Relaxed surfaces of BiSb3O6 (P-1)

Miller indices refer to the conventional cell with roughly a = 5.0 Å, b = 12.5 Å, c = 5.5 Å, alpha = 90.0°, beta = 90.0°, gamma = 90.0°. A slab's termination, or an adsorbate's site, needn't be the most stable one. Unless it was free, the lattice is the bulk crystal's, which may come from another functional.

A (1-10) slab (6 Bi, 36 O and 18 Sb atoms), relaxed in r2SCAN:
60
Lattice="5.4781 0 0 -0.1731 13.4835 0 0 0 26.9797" pbc="T T F"
Sb 1.558 11.069 7.336
Sb 3.647 4.373 7.398
O 3.228 12.136 7.407
O 1.937 5.405 7.591
Bi 0.996 1.469 8.318
Sb 4.403 8.205 8.427
O 0.636 12.471 8.392
O 4.56 5.749 8.515
O 0.019 3.4 8.594
O 2.83 3.116 8.705
O 2.452 10.004 8.756
O 5.256 10.003 8.802
Sb 0.873 5.163 9.211
Bi 4.222 11.904 9.227
O 4.616 0.876 9.272
O 0.672 7.59 9.286
O 1.878 1.32 10.244
O 3.413 8.048 10.15
Sb 3.675 2.215 10.35
Sb 1.639 8.989 10.319
Sb 1.571 13.039 11.944
O 3.526 0.516 12.031
Sb 3.635 6.256 12.009
O 1.876 7.272 12.188
O 0.836 0.911 13.05
Bi 0.989 3.415 13.03
O 4.567 7.677 13.077
Sb 4.403 10.131 13.106
O -0.01 5.305 13.389
O 2.771 5.145 13.483
O 2.48 12.063 13.497
O 5.262 11.903 13.591
Bi 4.435 0.309 13.949
O 4.588 2.813 13.93
Sb 0.848 7.077 13.874
O 0.684 9.531 13.903
O 3.375 9.936 14.791
O 1.899 3.209 14.949
Sb 3.68 4.169 15.035
Sb 1.617 10.952 14.97
Sb 1.749 1.51 16.63
O 3.546 2.405 16.736
Sb 3.613 8.219 16.66
O 1.838 9.16 16.829
O 0.809 2.848 17.707
O 4.579 9.619 17.693
Bi 1.029 5.304 17.753
Sb 4.378 12.045 17.768
O -0.005 7.205 18.178
O 2.8 7.204 18.223
O 2.594 0.608 18.275
O 5.406 0.324 18.386
O 0.691 11.459 18.464
O 4.616 4.737 18.588
Sb 0.848 9.003 18.553
Bi 4.429 2.255 18.662
O 3.314 11.803 19.389
O 2.023 5.072 19.573
Sb 3.694 6.139 19.644
Sb 1.604 12.835 19.581

A (100) slab (6 Bi, 36 O and 18 Sb atoms), relaxed in r2SCAN:
60
Lattice="5.4781 0 0 -0.1462 12.5336 0 0 0 29.2173" pbc="T T F"
Sb 1.473 10.831 7.332
Sb 4.451 7.81 7.362
O 3.104 11.876 7.824
O 0.656 6.933 7.924
O 5.137 9.477 8.128
O 2.373 9.335 8.288
O 0.549 11.8 8.807
O 3.471 7.062 8.918
Sb 1.661 7.745 9.406
Bi 4.126 10.995 9.39
Bi 0.968 1.531 9.629
Sb 3.679 4.624 9.794
O 4.54 0.726 10.272
O 1.901 5.524 10.344
O -0.003 3.231 10.64
O 2.772 3.082 10.752
O 4.601 5.529 11.319
O 1.865 0.719 11.358
Sb 3.63 1.562 11.806
Sb 0.871 4.635 11.795
Sb 4.435 7.81 12.336
Sb 1.588 10.899 12.349
O 3.355 11.788 12.768
O 0.701 6.935 12.854
O 5.283 9.287 13.427
O 2.492 9.425 13.411
O 3.41 6.989 13.824
O 0.687 11.778 13.867
Sb 1.649 7.832 14.367
Bi 4.275 10.908 14.466
Bi 1.003 1.563 14.751
Sb 3.63 4.639 14.85
O 4.591 0.692 15.35
O 1.868 5.482 15.393
O 2.786 3.046 15.806
O -0.005 3.184 15.79
O 1.923 0.682 16.449
O 4.577 5.535 16.364
Sb 3.69 1.571 16.868
Sb 0.843 4.661 16.881
Sb 4.408 7.836 17.422
Sb 1.648 10.909 17.412
O 0.677 6.941 17.898
O 3.413 11.751 17.859
O 2.506 9.389 18.465
O 5.281 9.239 18.577
O 3.377 6.946 18.873
O 0.739 11.744 18.945
Sb 1.6 7.846 19.423
Bi 4.31 10.939 19.588
Bi 1.153 1.475 19.827
Sb 3.617 4.726 19.811
O 1.807 5.408 20.299
O 4.729 0.67 20.41
O 2.905 3.135 20.929
O 0.141 2.994 21.089
O 4.622 5.538 21.294
O 2.174 0.595 21.393
Sb 3.805 1.639 21.885
Sb 0.827 4.66 21.855

A (110) slab (6 Bi, 36 O and 18 Sb atoms), relaxed in r2SCAN:
60
Lattice="5.4781 0 0 -0.1193 13.5421 0 0 0 26.9671" pbc="T T F"
Bi 0.963 5.305 7.317
Sb 4.628 11.948 7.303
O 4.604 4.266 7.498
O 0.854 10.979 7.523
Sb 1.739 1.34 8.414
Sb 3.741 8.057 8.453
O 3.625 10.746 8.516
O 1.831 3.909 8.612
O 5.292 13.234 8.614
O 2.861 6.268 8.734
O 0.125 6.647 8.671
O 2.537 13.13 8.846
Sb 3.676 4.387 9.208
Sb 1.827 11.23 9.221
O 3.473 2.055 9.257
O 2.024 8.758 9.363
O 0.844 1.561 10.166
O 4.658 8.364 10.214
Bi 4.432 0.543 10.369
Sb 0.964 7.441 10.387
Bi 1.02 3.341 11.865
Sb 4.476 10.072 11.94
O 4.619 2.279 12.118
O 0.769 9.073 12.07
O 3.441 8.757 12.984
O 1.918 1.871 13.132
Sb 3.685 6.079 13.133
Sb 1.684 12.982 13.118
O 2.819 4.269 13.401
O 0.021 4.509 13.422
O 5.365 10.946 13.545
O 2.566 11.186 13.566
O 3.587 0.042 13.835
Sb 3.702 2.473 13.849
Sb 1.701 9.375 13.834
O 1.944 6.697 13.983
O 0.767 13.175 14.849
O 4.617 6.382 14.897
Sb 0.91 5.383 15.027
Bi 4.365 12.114 15.102
Bi 1.073 1.369 16.599
Sb 4.422 8.014 16.58
O 4.661 0.351 16.801
O 0.728 7.091 16.753
O 3.362 6.696 17.604
Sb 3.558 4.225 17.746
O 1.913 13.4 17.71
Sb 1.709 11.067 17.759
O 2.849 2.325 18.121
O 2.525 9.187 18.234
O 5.261 8.808 18.296
O 0.094 2.221 18.353
O 3.554 11.545 18.355
O 1.761 4.709 18.451
Sb 1.644 7.398 18.514
Sb 3.766 0.573 18.553
O 4.532 4.476 19.444
O 0.781 11.189 19.469
Bi 4.423 10.15 19.65
Sb 0.758 3.507 19.664

A (011) slab (6 Bi, 36 O and 18 Sb atoms), relaxed in r2SCAN with the first 22 atoms held:
60
Lattice="5.0504 0 0 0.0484 13.7375 0 0 0 28.9612" pbc="T T F"
Sb 2.756 3.945 11.736
Sb 2.372 7.549 12.228
O 3.24 13.618 12.447
Bi 4.898 1.075 12.901
O 3.272 5.439 12.999
O 3.879 2.97 13.131
O 1.272 9.874 13.29
O 0.885 7.257 13.491
Sb 2.354 11.602 13.489
O 0.818 12.728 13.982
Sb 4.769 4.959 14.249
Sb 0.33 8.778 14.713
O 4.281 1.01 14.979
Sb 2.745 2.136 15.472
O 4.214 6.481 15.47
O 3.827 3.863 15.671
O 1.22 10.768 15.831
O 1.827 8.298 15.962
Bi 0.201 12.663 16.061
O 1.859 0.119 16.515
Sb 2.727 6.188 16.733
Sb 2.343 9.792 17.226
O 3.158 10.601 7.506
Bi 4.781 11.892 7.798
O 3.773 0.107 7.851
O 3.17 2.778 8.081
O 2.073 7.776 8.323
Sb 3.376 4.698 8.367
Sb 4.716 1.664 8.541
O 1.467 5.002 8.6
Sb 2.678 9.481 9.071
O 0.927 10.424 9.163
Sb 0.774 6.702 9.411
O 4.204 12.164 9.907
O 3.995 4.367 10.275
O 4.133 1.251 10.415
Sb 2.801 13.468 10.454
O 1.184 8.504 10.874
O 1.856 6.084 10.997
Bi 0.128 10.394 11.187
O 1.897 11.618 11.547
O 3.202 2.12 17.414
Bi 4.971 3.344 17.774
O 3.243 7.654 17.964
O 3.915 5.233 18.087
Sb 2.298 0.27 18.507
O 0.966 12.487 18.546
O 1.104 9.371 18.686
O 0.895 1.573 19.055
Sb 4.325 7.036 19.55
O 4.172 3.314 19.798
Sb 2.421 4.257 19.89
O 3.631 8.736 20.362
Sb 0.383 12.073 20.42
O 3.026 5.962 20.638
Sb 1.723 9.039 20.595
O 1.928 10.96 20.881
O 1.326 13.631 21.11
Bi 0.318 1.846 21.163
O 1.941 3.136 21.455

A (010) slab (2 Bi, 12 O and 6 Sb atoms), relaxed in r2SCAN:
20
Lattice="5.0504 0 0 -0.0292 5.478 0 0 0 25.5982" pbc="T T F"
O 3.081 1.118 7.324
O 4.127 3.843 7.291
Sb 4.656 2.088 7.998
Sb 2.654 4.845 8.115
O 3.611 5.451 9.716
O 3.969 2.659 9.772
Sb 2.787 1.782 11.213
Bi 4.894 4.484 11.206
O 4.254 0.85 12.133
O 3.269 3.522 12.118
O 1.752 1.956 13.48
O 0.767 4.628 13.466
Bi 0.128 0.994 14.392
Sb 2.234 3.696 14.385
O 1.052 2.819 15.826
O 1.411 0.027 15.882
Sb 2.367 0.633 17.483
Sb 0.366 3.39 17.6
O 0.894 1.635 18.308
O 1.94 4.36 18.274

A (1-20) slab (6 Bi, 36 O and 18 Sb atoms), relaxed in r2SCAN:
60
Lattice="5.4781 0 0 -0.2 16.0478 0 0 0 27.9516" pbc="T T F"
Sb 3.291 6.642 7.139
O 1.488 7.392 7.156
O 4.24 8.197 7.848
Sb 0.532 8.177 8.702
O 3.035 5.713 8.85
O 3.322 1.558 9.134
Bi 0.942 4.38 9.226
Sb 1.682 0.455 9.354
O 0.242 6.486 9.622
O 0.727 2.102 9.917
O 4.715 4.153 10.491
Sb 3.659 5.749 10.828
Bi 4.331 1.796 10.949
O 2.007 4.593 11.004
O 2.391 15.908 11.02
O 5.2 15.911 11.025
O 1.897 11.186 11.192
Sb 4.348 14.074 11.201
Sb 3.599 10.122 11.319
O 4.511 11.774 11.974
O 0.62 13.746 12.195
O -0.033 9.545 12.678
Sb 0.827 11.402 12.811
Sb 1.577 15.376 12.813
O 2.772 9.308 12.93
O 3.363 14.427 12.91
O 3.49 4.664 13.044
Bi 0.951 7.62 13.026
Sb 1.753 3.678 13.164
O 0.762 5.257 13.77
O 4.609 7.359 14.182
Sb 3.618 8.939 14.788
Bi 4.419 4.996 14.926
O 1.881 7.953 14.907
O 2.598 3.308 15.021
O 1.807 14.238 15.042
Sb 4.544 1.215 15.141
Sb 3.593 13.289 15.139
O 5.404 3.072 15.273
O 4.551 14.919 15.756
O 0.859 0.842 15.977
Sb 1.771 2.495 16.633
O 3.473 1.43 16.759
Sb 0.822 14.59 16.75
O 3.363 8.023 16.947
O -0.03 12.753 16.927
O 2.779 12.757 16.931
Bi 1.039 10.82 17.003
Sb 1.711 6.868 17.123
O 0.655 8.463 17.46
O 4.643 10.514 18.034
O 5.128 6.13 18.33
Sb 3.689 12.161 18.598
Bi 4.428 8.236 18.725
O 2.048 11.059 18.818
O 2.335 6.904 19.102
Sb 4.839 4.44 19.25
O 1.131 4.42 20.104
O 3.882 5.225 20.795
Sb 2.079 5.974 20.813

A (01-1) slab (6 Bi, 36 O and 18 Sb atoms), relaxed in r2SCAN with the first 26 atoms held:
60
Lattice="5.0504 0 0 0.1068 13.6201 0 0 0 29.4477" pbc="T T F"
Sb 2.727 2.55 11.904
O 4.359 11.796 11.953
O 3.849 0.864 12.136
O 1.272 7.581 12.271
O 1.936 10.064 12.343
Sb 0.33 5.793 12.433
O 1.827 4.55 12.929
Sb 2.823 12.199 13.115
Sb 2.354 8.608 13.673
O 3.243 2.638 13.859
Sb 4.739 1.395 14.355
O 3.24 10.743 14.445
O 3.905 13.227 14.517
O 1.22 6.324 14.652
O 0.818 9.012 14.835
Sb 2.343 4.637 14.884
O 0.855 3.511 15.527
Bi 4.946 11.221 15.63
Bi 0.201 7.442 16.199
O 4.185 1.532 16.302
Sb 2.698 0.406 16.945
O 4.329 9.651 16.994
O 3.927 12.339 17.177
O 1.243 5.437 17.312
O 1.907 7.92 17.384
Sb 0.301 3.648 17.473
O 1.748 9.758 7.253
O 2.593 12.514 7.49
Sb 0.552 8.258 7.643
O 1.689 6.657 7.763
Sb 2.287 0.649 8.378
Sb 2.516 10.898 8.669
O 3.96 1.651 8.797
O 2.993 4.524 8.927
Sb 4.668 3.606 9.22
Sb 2.409 6.352 9.581
O 0.942 8.347 9.572
O 0.812 11.152 9.705
O 2.786 13.222 10.01
O 0.822 5.517 10.466
Bi 4.844 13.346 10.575
Bi 0.204 9.615 11.147
O 4.313 3.435 11.182
O 1.856 2.599 18.084
Sb 2.754 9.985 18.096
Sb 2.604 6.462 18.541
O 3.18 0.551 18.929
O 3.409 8.423 19.259
Sb 4.903 13.183 19.649
O 3.558 11.002 19.668
O 1.309 6.827 19.954
Sb 2.05 2.356 20.071
O 0.791 4.03 20.148
O 0.489 1.263 20.36
Bi 4.713 8.68 20.9
Sb 2.696 11.448 21.404
O 4.075 12.841 21.437
Bi 0.936 5.559 21.542
O 4.213 6.714 21.581
O 3.384 9.781 22.152

A (3-31) slab (14 Bi, 84 O and 42 Sb atoms), relaxed in r2SCAN:
140
Lattice="13.4846 0 0 2.0734 17.0931 0 0 0 27.0332" pbc="T T F"
Sb 11.68 3.266 7.269
O 5.126 2.857 7.708
O 11.997 1.397 7.808
Sb 4.109 1.168 7.905
O 13.161 3.946 8.283
Bi 1.977 4.359 8.394
O 10.157 3.327 8.591
O 2.683 2.353 8.818
O 7.202 4.604 8.817
Sb 13.074 15.072 8.805
Sb 8.083 0.741 9.005
O 3.99 5.192 8.953
O 7.36 14.834 9.124
O 5.613 0.667 9.177
Sb 5.397 3.911 9.349
Sb 6.334 13.138 9.415
O 14.141 13.484 9.356
O 9.901 0.097 9.576
Bi 3.354 16.024 9.633
O 5.346 16.991 9.568
O 14.405 16.224 9.73
Bi 11.771 1.205 9.852
Sb 8.806 4.115 9.874
O 0.695 0.937 10.212
O 8.156 2.27 10.256
Sb 13.035 9.773 10.32
O 1.542 4.012 10.422
O 5.065 14.307 10.419
O 11.927 14.607 10.358
Sb 7.12 16.292 10.398
O 9.564 16.51 10.422
O 7.378 9.599 10.61
Sb 10.211 12.673 10.621
Sb 6.347 7.885 10.842
O 14.079 8.164 10.843
O 7.712 12.587 10.751
Sb 2.078 2.131 10.929
Bi 3.44 10.699 11.052
O 14.439 10.938 11.096
O 5.363 11.72 11.087
O 11.989 11.928 11.206
Bi 13.908 13 11.367
O 2.855 12.75 11.497
Sb 13.097 4.507 11.747
O 3.299 15.627 11.71
Sb 10.986 15.861 11.668
O 5.07 9.015 11.884
O 11.967 9.337 11.934
Sb 7.14 11.043 11.898
O 9.569 11.249 11.943
O 10.055 14.104 12.024
O 7.369 4.218 12.106
O 7.747 7.279 12.148
Sb 10.179 7.43 12.067
Sb 4.237 13.918 12.249
O 0.539 2.769 12.35
Sb 6.295 2.511 12.475
Bi 3.47 5.439 12.536
O 5.413 6.406 12.488
O 0.95 5.671 12.604
O 11.932 6.686 12.793
Bi 13.882 7.724 12.875
O 2.871 7.475 12.999
O 3.303 10.375 13.142
O 9.553 5.888 13.246
Sb 10.955 10.58 13.209
Sb 7.174 5.751 13.338
Sb 15.123 16.257 13.303
O 5.111 3.775 13.504
O 12.169 4.076 13.529
O 9.98 8.82 13.506
O 9.374 16.124 13.527
Sb 10.106 2.1 13.695
Sb 4.23 8.688 13.73
O 7.727 1.964 13.787
Sb 8.398 14.364 13.824
O 2.566 14.57 13.892
O 0.924 0.376 14.035
Bi 3.397 0.127 14.159
O 5.348 1.165 14.24
O 2.845 2.18 14.429
O 11.867 1.445 14.545
Bi 0.325 2.412 14.497
Sb 10.985 5.34 14.558
O 3.256 5.082 14.683
Sb 1.632 11.026 14.784
O 9.533 0.573 14.885
O 9.911 3.633 14.927
Sb 7.101 0.421 14.966
O 9.298 10.841 15.01
O 9.784 13.696 15.09
Sb 12.213 13.901 15.135
O 7.386 15.608 15.099
O 14.283 15.929 15.15
Sb 4.183 3.344 15.286
O 2.569 9.318 15.323
Sb 8.367 9.084 15.365
O 3.014 12.195 15.536
Bi 5.445 11.945 15.666
O 7.364 13.016 15.827
O 13.99 13.224 15.946
O 4.914 14.006 15.937
Bi 2.429 14.246 15.981
Sb 1.717 5.72 16.104
O 5.275 16.78 16.191
Sb 13.006 17.059 16.191
O 11.641 12.357 16.282
Sb 9.142 12.272 16.412
O 11.975 15.346 16.423
O 2.253 3.839 16.611
O 9.789 8.434 16.611
Sb 12.233 8.652 16.635
O 14.288 10.637 16.614
O 7.427 10.338 16.675
Sb 6.318 15.171 16.713
O 9.124 5.581 16.777
O 3.1 6.914 16.821
Sb 8.474 3.736 17.159
Bi 5.509 6.647 17.181
O 4.948 8.72 17.303
Bi 2.514 8.92 17.4
O 7.379 7.755 17.457
O 14.007 7.953 17.465
Sb 13.019 11.806 17.619
Sb 11.883 3.941 17.684
O 5.212 11.461 17.678
O 11.667 7.184 17.856
O 11.994 10.11 17.909
Sb 9.197 7.111 18.028
O 13.29 2.659 18.08
O 10.078 3.248 18.216
O 1.112 5.499 18.215
Sb 6.279 9.872 18.228
O 7.123 4.524 18.442
Bi 1.818 3.493 18.64
O 4.119 3.905 18.75
Sb 13.171 6.683 19.128
O 5.283 6.455 19.225
O 12.154 4.994 19.325
Sb 5.6 4.585 19.765
